Relaxed point defects in LaSb2AsLi4Na2 (R3m)

Each is one defect in a periodic cell, named by the atoms that it adds and removes. Nearby atoms may have rearranged, and its site needn't be the most stable one. Unless it was free, the lattice is the bulk crystal's, which may come from another functional.

Na in place of one La atom (As7La6Li28Na15Sb14, charge -2), relaxed in r2SCAN+rVV10:
70
Lattice="9.2789 8.0358 0 -2.3197 12.0537 0 0 5.3572 11.3116" pbc="T T T"
La 2.292 12.05 0.006
La 6.988 12.025 0.007
Na 6.95 20.089 0.084
Sb -0.007 5.349 1.947
Sb 4.626 5.365 1.94
Sb 2.296 9.364 1.937
Sb 6.91 9.395 1.949
Sb 0.021 13.404 1.932
Sb 4.63 13.388 1.923
Sb 6.949 17.36 1.953
Li -0.004 2.649 2.628
Li -0.031 10.73 2.63
Li 4.661 18.769 2.596
Li 2.311 6.697 2.71
Li 4.618 10.719 2.696
Li 2.328 14.737 2.687
Li 6.953 14.712 2.712
Na 6.955 20.087 3.741
Na 2.311 3.997 3.826
Na -0.016 8.034 3.832
Na 4.65 8.033 3.828
Na 6.968 12.038 3.836
Na 2.304 12.056 3.823
Na 4.647 16.09 3.826
Li -0.004 5.352 4.946
Li 2.309 9.373 4.88
Li 6.96 9.37 4.875
Li -0.011 13.39 4.858
Li 4.642 13.389 4.876
Li 2.314 17.407 4.89
Li 6.957 17.412 4.871
Sb 2.318 6.696 5.819
Sb 0.001 10.726 5.8
Sb 4.626 10.708 5.815
Sb 2.335 14.731 5.808
Sb 6.963 14.723 5.839
Sb 4.64 18.748 5.836
Sb 6.962 22.77 5.825
Li 0.002 8.04 6.813
Li 4.643 8.042 6.801
Li 2.323 12.059 6.801
Li 6.979 12.057 6.82
Li 0.004 16.085 6.805
Li 4.651 16.07 6.805
Li 6.971 20.098 6.771
Na 2.298 9.359 7.778
Na -0.005 13.443 7.765
Na 4.679 13.379 7.777
Na 2.299 17.414 7.78
Na 6.974 17.4 7.779
Na 4.655 21.452 7.782
Na 0.013 5.367 7.947
Li 4.627 10.703 8.9
Li 0.002 10.756 8.874
Li 2.357 14.728 8.895
Li 4.649 18.754 8.905
Li 2.285 6.677 9.02
Li 7.009 14.71 8.997
Li 6.963 22.825 9.006
As 0.01 8.164 9.529
As 6.883 12.014 9.549
As 0.117 16.032 9.535
As 2.339 12.068 9.578
As 4.688 16.081 9.581
As 2.321 20.08 9.582
As 6.969 20.129 9.575
La 2.288 9.361 11.302
La -0.004 13.441 11.296
La 4.674 13.373 11.3
La 4.651 21.453 11.308

Li in place of one As atom (As6La7Li29Na14Sb14, charge +2), loosely relaxed in r2SCAN+rVV10:
70
Lattice="9.2789 8.0358 0 -2.3197 12.0537 0 0 5.3572 11.3116" pbc="T T T"
La 0.329 8.228 0.026
La 6.956 11.671 0.022
La 4.305 16.259 0.015
Li 6.948 14.733 0.33
Sb -0.098 5.414 1.785
Sb 4.73 13.446 1.799
Sb 6.946 17.294 1.802
Sb -0.013 13.384 1.893
Sb 4.531 5.394 1.974
Sb 6.959 9.251 1.973
Sb 2.383 9.439 1.964
Li 0 2.667 2.665
Li 2.252 6.728 2.743
Li -0.01 10.714 2.673
Li 4.675 10.748 2.737
Li 2.312 14.723 2.684
Li 4.633 18.683 2.748
Li 6.955 14.723 2.956
Na 2.302 4.007 3.819
Na -0.013 8.071 3.83
Na 6.98 12.011 3.832
Na 2.315 12.065 3.826
Na 4.605 16.057 3.832
Na 6.978 20.058 3.793
Na 4.635 8.032 3.853
Li -0.021 5.366 4.858
Li 6.966 9.349 4.908
Li 2.314 9.384 4.891
Li -0.008 13.387 4.856
Li 4.657 13.388 4.852
Li 2.295 17.411 4.89
Li 6.94 17.383 4.883
Sb 2.302 6.701 5.773
Sb -0.021 10.713 5.815
Sb 4.641 10.719 5.771
Sb 2.329 14.727 5.76
Sb 6.958 14.72 5.807
Sb 4.647 18.734 5.835
Sb 6.963 22.763 5.813
Li 6.968 20.092 6.647
Li 2.327 12.054 6.739
Li 0.017 16.078 6.729
Li -0.007 8.029 6.755
Li 4.627 8.05 6.756
Li 6.965 12.051 6.76
Li 4.641 16.063 6.763
Na 0.034 5.356 7.704
Na 2.29 9.368 7.72
Na 0.048 13.42 7.712
Na 4.638 13.389 7.706
Na 2.313 17.427 7.708
Na 6.957 17.388 7.749
Na 4.616 21.445 7.751
Li 2.325 6.701 8.836
Li 4.592 10.739 8.764
Li 6.973 14.675 8.773
Li 2.373 14.769 8.77
Li 0.033 10.705 8.933
Li 4.601 18.721 8.919
Li 6.97 22.811 8.899
As 2.333 12.082 9.542
As 6.947 12.052 9.537
As 4.665 16.048 9.546
As 0.046 16.097 9.539
As 2.302 20.119 9.532
As 0.013 8.017 9.558
La 2.264 9.374 11.278
La 4.639 13.393 11.277
La -2.298 17.346 11.276
La 2.351 17.461 11.273

Li in place of one As atom (As6La7Li29Na14Sb14, charge +4), loosely relaxed in r2SCAN+rVV10:
70
Lattice="9.2789 8.0358 0 -2.3197 12.0537 0 0 5.3572 11.3116" pbc="T T T"
La 0.337 8.243 0.012
La 6.955 11.629 0.043
La 4.27 16.269 0.047
Li 6.957 14.724 0.841
Sb -0.107 5.405 1.811
Sb 4.726 13.446 1.79
Sb 6.943 17.289 1.812
Sb -0.02 13.385 1.887
Sb 4.531 5.403 1.96
Sb 6.944 9.264 1.967
Sb 2.373 9.438 1.975
Li -0.007 10.72 2.643
Li -0.008 2.663 2.65
Li 2.301 14.73 2.696
Li 4.62 18.683 2.725
Li 2.253 6.723 2.755
Li 4.673 10.752 2.751
Li 6.949 14.719 3.172
Na 6.972 20.059 3.707
Na 2.298 4.012 3.81
Na 4.62 8.036 3.837
Na 0.009 8.078 3.835
Na 6.977 11.998 3.843
Na 2.314 12.076 3.824
Na 4.59 16.06 3.839
Li -0.01 13.391 4.833
Li -0.03 5.368 4.882
Li 6.954 9.345 4.886
Li 2.323 9.386 4.886
Li 4.655 13.386 4.87
Li 2.288 17.408 4.875
Li 6.941 17.377 4.887
Sb 2.319 14.729 5.743
Sb 2.298 6.701 5.752
Sb 4.636 10.718 5.758
Sb 4.65 18.737 5.836
Sb 6.951 22.748 5.837
Sb -0.024 10.725 5.856
Sb 6.953 14.725 5.853
Li 6.95 20.093 6.453
Li 4.635 8.017 6.717
Li 2.345 12.05 6.733
Li -0.022 16.074 6.71
Li 0.018 8.057 6.75
Li 6.953 12.068 6.767
Li 4.61 16.061 6.76
Na 0.027 5.467 7.682
Na 2.403 9.313 7.679
Na 0.088 13.442 7.661
Na 4.622 13.399 7.699
Na 6.956 17.326 7.709
Na 2.201 17.371 7.666
Na 4.532 21.471 7.697
Li 6.957 23.04 8.744
Li 0.243 10.587 8.755
Li 4.589 10.756 8.764
Li 6.963 14.664 8.786
Li 2.37 14.768 8.766
Li 4.397 18.604 8.761
Li 2.319 6.701 8.855
As 6.946 12.037 9.542
As 2.322 12.083 9.542
As 0.027 16.08 9.545
As 2.319 20.108 9.527
As 0.004 8.033 9.559
As 4.667 16.062 9.552
La 2.247 9.371 11.28
La 4.634 13.394 11.264
La -2.281 17.343 11.254
La 2.353 17.476 11.273

Li in place of one As atom (As6La7Li29Na14Sb14, charge -2), loosely relaxed in r2SCAN+rVV10:
70
Lattice="9.2789 8.0358 0 -2.3197 12.0537 0 0 5.3572 11.3116" pbc="T T T"
La 2.323 4.053 0.008
La 4.636 8.03 -0.001
La 9.233 8.036 0.003
La 0.145 8.091 0.026
La 6.964 11.921 0.046
La 4.476 16.17 0.053
Sb -0.029 13.385 1.931
Sb 4.611 13.38 1.921
Sb 6.948 17.393 1.905
Sb -0.004 5.341 1.96
Sb 4.583 5.365 1.976
Sb 6.953 9.332 1.98
Sb 2.324 9.381 1.992
Li 6.95 14.722 2.327
Li -0.006 2.685 2.675
Li 2.281 6.699 2.703
Li -0.014 10.713 2.673
Li 4.65 10.717 2.714
Li 2.302 14.726 2.69
Li 4.624 18.717 2.683
Na 2.3 4.012 3.821
Na -0.068 8.007 3.808
Na 2.31 12.054 3.825
Na 6.963 12.11 3.822
Na 4.686 16.021 3.829
Na 6.947 20.074 3.789
Na 4.638 8.029 3.852
Li 0 5.353 4.88
Li 2.296 9.365 4.885
Li 6.957 9.38 4.901
Li -0.02 13.387 4.879
Li 4.631 13.374 4.885
Li 2.319 17.389 4.88
Li 6.945 17.405 4.9
Sb 2.318 6.691 5.816
Sb -0.011 10.717 5.811
Sb 4.642 10.708 5.817
Sb 2.314 14.718 5.805
Sb 6.954 14.732 5.838
Sb 4.632 18.734 5.835
Sb 6.951 22.764 5.835
Li 6.951 20.092 6.705
Li 4.647 8.024 6.807
Li 0.002 8.059 6.79
Li 2.327 12.036 6.797
Li 6.973 12.066 6.816
Li -0.015 16.061 6.793
Li 4.633 16.077 6.815
Na 0.023 5.44 7.766
Na 2.354 9.332 7.773
Na 0.017 13.378 7.796
Na 4.634 13.395 7.782
Na 2.253 17.385 7.763
Na 6.966 17.399 7.82
Na 4.607 21.436 7.821
Li 4.616 10.732 8.912
Li 2.339 14.728 8.915
Li 6.948 14.722 8.901
Li 4.48 18.694 8.895
Li 6.937 22.939 8.871
Li 2.317 6.704 8.963
Li 0.135 10.634 8.95
As 2.382 12.057 9.545
As 2.261 20.131 9.547
As 0.024 7.989 9.555
As 6.964 12.12 9.558
As 0.051 16.091 9.562
As 4.608 16.069 9.56
Li 6.946 20.072 9.752
La 2.335 17.388 11.308

Li in place of one As atom (As6La7Li29Na14Sb14, charge +3, atomic moments summing to 0.2 μB), loosely relaxed in r2SCAN+rVV10:
70
Lattice="9.2789 8.0358 0 -2.3197 12.0537 0 0 5.3572 11.3116" pbc="T T T"
La 0.346 8.236 0.033
La 6.959 11.653 0.032
La 4.291 16.26 0.034
Li 6.956 14.73 0.612
Sb -0.105 5.412 1.805
Sb 4.731 13.448 1.806
Sb 6.943 17.289 1.816
Sb -0.014 13.386 1.893
Sb 4.531 5.397 1.971
Sb 6.955 9.256 1.973
Sb 2.383 9.44 1.972
Li -0.001 2.669 2.654
Li 2.255 6.726 2.75
Li -0.006 10.717 2.655
Li 4.675 10.749 2.747
Li 2.308 14.728 2.692
Li 4.629 18.683 2.739
Li 6.956 14.722 3.074
Na 6.976 20.061 3.743
Na 2.299 4.011 3.816
Na 4.633 8.033 3.848
Na 0.007 8.074 3.833
Na 6.977 12.003 3.836
Na 2.315 12.071 3.828
Na 4.599 16.059 3.838
Li -0.008 13.391 4.845
Li -0.024 5.369 4.866
Li 6.962 9.348 4.897
Li 2.322 9.387 4.89
Li 4.658 13.389 4.861
Li 2.291 17.41 4.886
Li 6.944 17.379 4.881
Sb 2.303 6.701 5.769
Sb -0.022 10.72 5.841
Sb 4.642 10.72 5.767
Sb 2.325 14.729 5.756
Sb 6.96 14.722 5.832
Sb 4.652 18.736 5.845
Sb 6.959 22.757 5.834
Li 6.959 20.09 6.537
Li 4.636 8.032 6.737
Li 2.339 12.052 6.737
Li -0.001 16.076 6.719
Li 0.014 8.043 6.753
Li 6.962 12.061 6.765
Li 4.626 16.061 6.764
Na 0.034 5.414 7.693
Na 2.368 9.337 7.7
Na 0.065 13.428 7.685
Na 4.634 13.393 7.701
Na 6.966 17.343 7.724
Na 2.248 17.401 7.691
Na 4.57 21.462 7.721
Li 0.156 10.635 8.827
Li 4.595 10.75 8.767
Li 6.971 14.668 8.78
Li 2.372 14.769 8.766
Li 4.495 18.659 8.835
Li 6.962 22.936 8.813
Li 2.322 6.702 8.852
As 6.951 12.043 9.543
As 2.331 12.083 9.543
As 0.036 16.087 9.542
As 2.316 20.114 9.531
As 0.012 8.024 9.558
As 4.668 16.056 9.551
La 2.25 9.368 11.296
La 4.634 13.389 11.277
La -2.283 17.346 11.278
La 2.349 17.471 11.282

Li in place of one Sb atom (As7La7Li29Na14Sb13, charge +2), loosely relaxed in r2SCAN+rVV10:
70
Lattice="9.2789 8.0358 0 -2.3197 12.0537 0 0 5.3572 11.3116" pbc="T T T"
La 4.604 8.027 0.039
La 6.963 12.052 0.005
Sb 4.625 5.355 1.926
Sb 2.308 9.37 1.926
Sb 6.946 9.364 1.91
Sb -0.016 13.392 1.922
Sb -0.025 5.363 1.951
Sb 4.632 13.382 1.951
Sb 6.954 17.402 1.958
Li 6.953 14.732 2.375
Li -0.002 2.69 2.641
Li 2.322 14.716 2.649
Li 2.321 6.695 2.698
Li -0.018 10.714 2.665
Li 4.629 10.7 2.684
Li 4.632 18.76 2.705
Na 2.389 3.974 3.796
Na 4.64 8.029 3.822
Na 0.039 8.059 3.787
Na 2.249 12.007 3.78
Na 6.966 11.997 3.787
Na 4.585 16.093 3.79
Na 6.962 20.173 3.792
Li 0.175 5.259 4.808
Li 4.465 13.278 4.784
Li 6.952 17.61 4.791
Li 2.331 9.381 4.889
Li 6.966 9.354 4.89
Li 0.012 13.388 4.881
Li 2.307 17.412 4.894
Li 6.958 14.73 5.722
Sb 2.284 6.697 5.822
Sb -0.028 10.698 5.816
Sb 4.678 10.726 5.831
Sb 2.352 14.734 5.822
Sb 4.638 18.704 5.816
Sb 6.957 22.805 5.825
Li 4.624 8.037 6.801
Li 2.311 12.051 6.788
Li 0.006 16.068 6.787
Li 6.959 20.102 6.789
Li 0.157 8.136 6.915
Li 6.971 11.874 6.908
Li 4.482 16.157 6.886
Na 0.048 5.344 7.804
Na 2.397 9.434 7.816
Na 0.004 13.401 7.776
Na 4.607 13.373 7.806
Na 6.955 17.445 7.801
Na 2.237 17.455 7.802
Na 4.635 21.326 7.801
Li 2.305 6.725 8.946
Li 0.006 10.723 8.901
Li 4.672 10.723 8.926
Li 2.324 14.74 8.897
Li 4.633 18.726 8.939
Li 6.961 22.758 8.885
Li 6.956 14.73 9.149
As -0.005 8.049 9.574
As 2.324 12.061 9.582
As 6.956 12.078 9.565
As 0.016 16.081 9.592
As 4.684 16.062 9.566
As 2.335 20.098 9.595
As 6.973 20.102 9.598
La 2.345 9.379 11.307
La 0.031 13.433 11.303
La -2.297 17.378 11.302
La 2.302 17.402 11.297
La 4.632 21.425 11.288

Li in place of one Sb atom (As7La7Li29Na14Sb13, charge -2), loosely relaxed in r2SCAN+rVV10:
70
Lattice="9.2789 8.0358 0 -2.3197 12.0537 0 0 5.3572 11.3116" pbc="T T T"
La 2.297 4.019 0.004
La 0.021 8.04 0.019
La 4.56 8.014 0
La 2.32 11.995 0.001
La 6.946 12.097 0.004
La 4.677 16.061 0.007
Li 6.956 9.399 1.756
Sb 4.627 5.377 1.942
Sb -0.003 5.328 1.957
Sb 2.279 9.367 1.969
Sb 0.024 13.364 1.96
Sb 4.623 13.394 1.956
Sb 6.939 17.399 1.952
Li 0.073 2.676 2.716
Li 2.308 6.695 2.671
Li -0.012 10.701 2.664
Li 4.574 10.728 2.66
Li 2.322 14.734 2.655
Li 6.958 14.727 2.667
Li 4.645 18.688 2.763
Na 2.351 4.023 3.838
Na -0.015 8.026 3.834
Na 4.612 8.056 3.823
Na 2.307 12.061 3.83
Na 6.948 12.052 3.831
Na 4.628 16.028 3.829
Na 6.975 20.093 3.81
Li -0.002 5.346 4.882
Li 2.302 9.381 4.892
Li 6.949 9.374 4.926
Li -0.003 13.394 4.881
Li 4.631 13.377 4.89
Li 2.32 17.416 4.883
Li 6.949 17.406 4.88
Sb 2.32 6.697 5.82
Sb -0.005 10.715 5.818
Sb 4.64 10.707 5.823
Sb 2.318 14.735 5.807
Sb 6.958 14.731 5.805
Sb 4.64 18.76 5.788
Sb 6.956 22.768 5.802
Li 4.648 8.039 6.804
Li 0.015 8.05 6.809
Li 6.96 12.048 6.808
Li 2.337 12.066 6.798
Li 0.002 16.087 6.806
Li 4.638 16.081 6.797
Li 6.964 20.083 6.798
Na -0.044 5.381 7.779
Na 2.338 9.394 7.787
Na 0.007 13.398 7.776
Na 4.676 13.429 7.793
Na 2.341 17.417 7.788
Na 6.963 17.376 7.796
Na 4.642 21.414 7.805
Li 2.342 6.709 8.9
Li 0 10.717 8.923
Li 4.663 10.72 8.927
Li 2.339 14.752 8.921
Li 4.638 18.733 8.945
Li 6.96 22.754 8.925
Li 6.966 14.736 9.197
As 2.341 12.075 9.516
As 0.022 16.071 9.542
As 4.629 16.097 9.54
As 6.965 20.101 9.536
As 0.05 8.055 9.576
As 6.98 12.059 9.583
As 2.357 20.104 9.557
La -2.235 17.349 11.255

Li in place of one Sb atom (As7La7Li29Na14Sb13, charge -1, atomic moments summing to 0.3 μB), relaxed in r2SCAN+rVV10:
70
Lattice="9.2789 8.0358 0 -2.3197 12.0537 0 0 5.3572 11.3116" pbc="T T T"
La 2.323 4.029 0.001
La 0.007 8.037 0.012
La 2.312 12.034 0.001
La 4.648 16.068 0.009
Li 6.959 9.369 1.83
Sb 4.622 5.346 1.94
Sb -0.001 5.358 1.933
Sb 2.302 9.375 1.946
Sb -0.007 13.372 1.937
Sb 4.629 13.383 1.944
Sb 6.946 17.403 1.939
Li 0.036 2.701 2.706
Li 2.314 6.701 2.686
Li -0.01 10.706 2.688
Li 4.602 10.726 2.711
Li 2.309 14.723 2.68
Li 6.958 14.728 2.689
Li 4.628 18.697 2.732
Na 2.339 4.023 3.84
Na -0.01 8.027 3.835
Na 4.634 8.031 3.831
Na 2.307 12.059 3.839
Na 6.969 12.054 3.825
Na 4.636 16.037 3.838
Na 6.962 20.087 3.829
Li 0.002 5.353 4.884
Li 2.311 9.374 4.885
Li 6.956 9.37 4.941
Li -0.006 13.394 4.882
Li 4.638 13.377 4.888
Li 2.323 17.406 4.885
Li 6.95 17.403 4.883
Sb 2.323 6.696 5.821
Sb 0 10.713 5.82
Sb 4.643 10.708 5.815
Sb 2.319 14.731 5.818
Sb 6.96 14.727 5.813
Sb 4.642 18.749 5.811
Sb 6.959 22.769 5.812
Li 0.017 8.043 6.796
Li 4.648 8.039 6.796
Li 6.964 12.046 6.795
Li 2.336 12.063 6.802
Li -0.002 16.085 6.806
Li 4.64 16.078 6.797
Li 6.966 20.082 6.802
Na -0.037 5.378 7.775
Na 2.334 9.384 7.774
Na 0.007 13.404 7.767
Na 4.671 13.419 7.776
Na 2.327 17.421 7.77
Na 6.968 17.375 7.776
Na 4.641 21.418 7.795
Li 2.328 6.705 8.899
Li 0.011 10.718 8.894
Li 4.653 10.721 8.902
Li 2.335 14.744 8.903
Li 4.643 18.74 8.908
Li 6.966 22.771 8.901
Li 6.964 14.734 9.113
As 0.043 8.061 9.573
As 6.974 12.038 9.578
As 2.34 12.068 9.562
As 0.018 16.08 9.577
As 4.625 16.097 9.566
As 2.345 20.101 9.572
As 6.976 20.102 9.576
La 4.622 13.384 11.306
La -2.3 17.391 11.301
La 6.961 17.425 11.293

La in place of one As atom (As6La8Li28Na14Sb14, charge +2, atomic moments summing to 0.9 μB), loosely relaxed in r2SCAN+rVV10:
70
Lattice="9.2789 8.0358 0 -2.3197 12.0537 0 0 5.3572 11.3116" pbc="T T T"
La 6.977 11.562 0.02
Sb 4.697 13.431 1.818
Sb -0.076 5.376 1.859
Sb -0.018 13.376 1.887
Sb 6.943 17.297 1.868
Sb 4.524 5.39 1.987
Sb 6.957 9.219 1.989
Sb 2.396 9.449 1.97
Li 0 2.636 2.689
Li 2.269 6.726 2.742
Li 0.005 10.716 2.673
Li 4.687 10.732 2.745
Li 2.287 14.726 2.677
Li 4.621 18.666 2.756
Li 6.952 14.705 3.073
Na 2.279 4 3.806
Na 4.635 8.025 3.848
Na 0.015 8.065 3.832
Na 6.983 11.993 3.838
Na 2.314 12.075 3.817
Na 4.591 16.047 3.828
Na 6.978 20.047 3.794
Li -0.021 5.359 4.885
Li 6.965 9.338 4.921
Li 2.32 9.386 4.883
Li -0.013 13.382 4.857
Li 4.652 13.379 4.874
Li 2.288 17.395 4.879
Li 6.94 17.374 4.908
Sb 2.307 6.695 5.755
Sb -0.018 10.708 5.813
Sb 4.645 10.71 5.765
Sb 2.32 14.717 5.755
Sb 6.954 14.718 5.825
Sb 4.644 18.724 5.818
Sb 6.956 22.759 5.796
Li 4.649 8.039 6.744
Li 2.321 12.047 6.738
Li 0.004 16.063 6.72
Li 6.954 20.098 6.663
Li -0.001 8.03 6.758
Li 6.968 12.042 6.769
Li 4.63 16.059 6.765
Na 0.038 5.365 7.709
Na 2.345 9.334 7.691
Na 0.006 13.409 7.738
Na 4.634 13.379 7.71
Na 2.274 17.414 7.687
Na 6.949 17.398 7.767
Na 4.639 21.427 7.779
Li 4.601 10.733 8.75
Li 2.37 14.761 8.745
Li 2.329 6.695 8.844
Li 0.124 10.643 8.843
Li 6.962 14.668 8.757
Li 4.523 18.686 8.866
Li 6.956 22.86 8.883
As 0.025 7.98 9.538
As 2.366 12.054 9.518
As 6.94 12.105 9.52
As 4.637 16.033 9.531
As 0.055 16.119 9.523
As 2.263 20.116 9.51
La 2.259 9.352 11.245
La 4.644 13.369 11.244
La -2.289 17.342 11.234
La 6.985 20.078 11.236
La 0.394 13.587 11.301
La 2.345 17.433 11.255
La 4.27 21.625 11.296

La in place of one As atom (As6La8Li28Na14Sb14, charge +4, atomic moments summing to 0.7 μB), loosely relaxed in r2SCAN+rVV10:
70
Lattice="9.2789 8.0358 0 -2.3197 12.0537 0 0 5.3572 11.3116" pbc="T T T"
La 7.001 11.5 0.043
La 4.162 16.345 0.035
Sb -0.1 5.39 1.811
Sb 4.717 13.437 1.804
Sb 6.948 17.273 1.812
Sb -0.009 13.38 1.885
Sb 4.497 5.417 2.026
Sb 6.961 9.198 2.013
Sb 2.407 9.455 1.992
Li 0.006 2.628 2.712
Li 0.01 10.732 2.679
Li 2.277 14.73 2.72
Li 2.256 6.736 2.79
Li 4.696 10.736 2.787
Li 4.62 18.664 2.803
Li 6.958 14.703 3.103
Na 2.27 4.001 3.824
Na 0.002 8.075 3.842
Na 2.318 12.074 3.834
Na 4.59 16.042 3.846
Na 6.985 20.037 3.773
Na 4.633 8.033 3.871
Na 6.984 11.991 3.851
Li -0.028 5.357 4.893
Li 6.969 9.335 4.927
Li 2.321 9.385 4.9
Li -0.01 13.381 4.851
Li 4.65 13.374 4.891
Li 2.276 17.392 4.89
Li 6.938 17.37 4.923
Sb 2.302 6.695 5.756
Sb -0.018 10.709 5.824
Sb 4.648 10.708 5.763
Sb 2.324 14.717 5.75
Sb 6.952 14.716 5.82
Sb 4.647 18.72 5.828
Sb 6.957 22.751 5.82
Li 6.964 20.084 6.596
Li 0.007 8.034 6.741
Li 4.645 8.034 6.735
Li 2.335 12.041 6.736
Li -0.005 16.057 6.709
Li 6.968 12.049 6.761
Li 4.63 16.053 6.76
Na 0.04 5.406 7.687
Na 2.352 9.314 7.689
Na 0.051 13.416 7.703
Na 4.645 13.38 7.698
Na 2.233 17.382 7.661
Na 4.61 21.448 7.75
Na 6.966 17.356 7.757
Li 4.589 10.743 8.709
Li 6.973 14.653 8.739
Li 2.393 14.767 8.713
Li 4.452 18.632 8.73
Li 2.327 6.678 8.826
Li 0.141 10.616 8.831
Li 6.944 22.935 8.805
As 0.045 7.967 9.545
As 2.371 12.058 9.536
As 6.935 12.083 9.527
As 0.06 16.083 9.531
As 4.67 16.062 9.54
As 2.306 20.103 9.509
La 4.644 13.388 11.238
La -2.259 17.338 11.244
La 2.351 17.484 11.249
La 2.246 9.346 11.262
La 0.475 13.641 11.303
La 6.905 20.074 11.306

La in place of one As atom (As6La8Li28Na14Sb14, charge -2, atomic moments summing to 0.8 μB), loosely relaxed in r2SCAN+rVV10:
70
Lattice="9.2789 8.0358 0 -2.3197 12.0537 0 0 5.3572 11.3116" pbc="T T T"
La -0.106 7.981 0.037
La 4.631 8.026 0.001
La 2.31 12.041 0.001
La 4.733 16.007 0.037
La 6.923 12.175 0.054
Sb 2.324 9.372 1.949
Sb 6.96 9.376 1.942
Sb 0.018 5.323 2.017
Sb 4.604 5.346 1.954
Sb -0.006 13.385 1.983
Sb 4.6 13.372 2.034
Sb 6.948 17.438 2.02
Li -0.012 2.671 2.605
Li 6.952 14.736 2.593
Li 4.614 18.727 2.624
Li 2.305 6.698 2.665
Li 0.007 10.692 2.664
Li 4.644 10.707 2.682
Li 2.313 14.736 2.693
Na 2.313 3.996 3.84
Na -0.016 8.019 3.818
Na 4.642 8.017 3.812
Na 2.312 12.049 3.837
Na 6.946 12.052 3.846
Na 4.647 16.067 3.822
Na 6.946 20.082 3.759
Li -0.01 5.341 4.905
Li 2.32 9.356 4.857
Li 6.955 9.361 4.89
Li -0.015 13.371 4.901
Li 4.625 13.385 4.906
Li 2.312 17.39 4.859
Li 6.959 17.407 4.889
Sb 2.318 6.685 5.801
Sb 0.023 10.702 5.819
Sb 4.65 10.696 5.808
Sb 2.308 14.72 5.822
Sb 6.955 14.734 5.832
Sb 4.625 18.73 5.811
Sb 6.951 22.714 5.948
Li 6.969 20.003 6.589
Li 4.646 7.981 6.785
Li 0.034 8.083 6.791
Li 2.359 12.024 6.806
Li 6.966 12.079 6.84
Li -0.036 16.08 6.819
Li 4.616 16.064 6.811
Na -0.016 5.516 7.766
Na 2.434 9.332 7.758
Na 0.105 13.415 7.78
Na 4.634 13.393 7.798
Na 2.223 17.346 7.756
Na 6.958 17.332 7.797
Na 4.537 21.447 7.78
Li 0.235 10.612 8.866
Li 4.403 18.644 8.863
Li 6.982 23.135 8.894
Li 2.323 6.711 8.958
Li 4.674 10.728 8.993
Li 2.331 14.709 8.986
Li 6.935 14.753 8.981
As 0.047 8.024 9.563
As 2.426 12.019 9.55
As 6.969 12.147 9.563
As 4.585 16.046 9.56
As 0.03 16.151 9.557
As 2.255 20.089 9.555
La 6.962 20.158 9.878
La 2.345 9.375 11.287
La 9.27 13.411 11.299

La in place of one As atom (As6La8Li28Na14Sb14, charge +3, atomic moments summing to 1.2 μB), loosely relaxed in r2SCAN+rVV10:
70
Lattice="9.2789 8.0358 0 -2.3197 12.0537 0 0 5.3572 11.3116" pbc="T T T"
La 6.971 11.557 0.011
La 4.204 16.295 0.008
Sb -0.089 5.382 1.831
Sb 4.701 13.432 1.796
Sb 6.94 17.307 1.834
Sb -0.016 13.375 1.89
Sb 4.496 5.405 2.009
Sb 6.955 9.209 1.997
Sb 2.414 9.455 1.989
Li -0.001 2.635 2.676
Li 0.008 10.719 2.668
Li 2.284 14.725 2.702
Li 2.249 6.727 2.778
Li 4.694 10.739 2.767
Li 4.616 18.664 2.77
Li 6.949 14.713 3.049
Na 2.275 3.994 3.823
Na -0.001 8.072 3.838
Na 6.987 11.996 3.842
Na 2.317 12.074 3.831
Na 4.589 16.048 3.841
Na 6.982 20.038 3.77
Na 4.635 8.028 3.862
Li -0.025 5.364 4.885
Li 6.969 9.336 4.919
Li 2.321 9.383 4.894
Li -0.01 13.379 4.858
Li 4.659 13.38 4.879
Li 2.283 17.396 4.893
Li 6.939 17.37 4.914
Sb 2.3 6.693 5.763
Sb -0.017 10.706 5.826
Sb 4.649 10.711 5.763
Sb 2.324 14.716 5.755
Sb 6.955 14.717 5.816
Sb 4.651 18.723 5.833
Sb 6.959 22.752 5.821
Li 6.964 20.081 6.591
Li 4.647 8.03 6.741
Li 2.334 12.038 6.739
Li 0 16.06 6.722
Li 0.004 8.038 6.755
Li 6.966 12.047 6.77
Li 4.627 16.054 6.77
Na 0.037 5.406 7.698
Na 2.361 9.318 7.698
Na 0.044 13.408 7.725
Na 4.632 13.378 7.707
Na 2.25 17.399 7.688
Na 6.958 17.369 7.768
Na 4.612 21.436 7.757
Li 4.596 10.737 8.729
Li 2.376 14.758 8.741
Li 2.325 6.69 8.85
Li 0.159 10.626 8.829
Li 6.967 14.655 8.751
Li 4.49 18.649 8.848
Li 6.977 22.937 8.817
As 2.378 12.055 9.535
As 6.946 12.072 9.533
As 4.641 16.022 9.543
As 0.057 16.105 9.533
As 2.279 20.11 9.521
As 0.026 7.979 9.552
La -2.271 17.323 11.246
La 6.981 20.096 11.19
La 2.247 9.353 11.261
La 4.641 13.381 11.254
La 0.411 13.604 11.306
La 2.351 17.46 11.253
